Relaxed structures: Ni3Sn4 with Bi on 2 of 12 Sn sites

The cell and atoms relaxed within their starting symmetry. The learned potential PET-MAD chose the sites of any additives.

The crystal (Bi2Ni9Sn10), relaxed in r2SCAN:
{"group": "P-1", "cell": {"a": 6.656, "b": 7.295, "c": 8.687, "alpha": 74.43, "beta": 72.83, "gamma": 76.8}, "sites": [["Bi", "2i", 0.3524, 0.8243, 0.5383], ["Ni", "1c", 0, 0.5, 0], ["Ni", "2i", 0.0054, 0.8311, 0.1061], ["Ni", "2i", 0.3251, 0.8363, 0.2257], ["Ni", "2i", 0.3281, 0.1735, 0.3294], ["Ni", "2i", 0.3402, 0.4964, 0.436], ["Sn", "2i", 0.0385, 0.2811, 0.5698], ["Sn", "2i", 0.0463, 0.1568, 0.1857], ["Sn", "2i", 0.2974, 0.3862, 0.7678], ["Sn", "2i", 0.3016, 0.5142, 0.1334], ["Sn", "2i", 0.3726, 0.942, 0.9013]]}
